Relaxed surfaces of Nb5Se8 (C2/m)

Miller indices refer to the conventional cell with roughly a = 26.6 Å, b = 3.4 Å, c = 6.0 Å, beta = 102.4°. A slab's termination, or an adsorbate's site, needn't be the most stable one. Unless it was free, the lattice is the bulk crystal's, which may come from another functional.

A (100) slab (Nb5Se8), relaxed in PBEsol:
13
Lattice="3.3694 0 0 0 5.9655 0 0 0 24.8578" pbc="T T F"
Se 0 2.351 7.389
Se 1.685 5.348 7.426
Nb 0 0.409 9.091
Nb 1.685 3.328 9.082
Se 0 2.39 10.789
Se 1.685 5.293 10.785
Nb 0 0.454 12.429
Se 1.685 1.58 14.073
Se 0 4.483 14.069
Nb 0 0.499 15.767
Nb 1.685 3.545 15.776
Se 1.685 1.525 17.432
Se 0 4.522 17.469
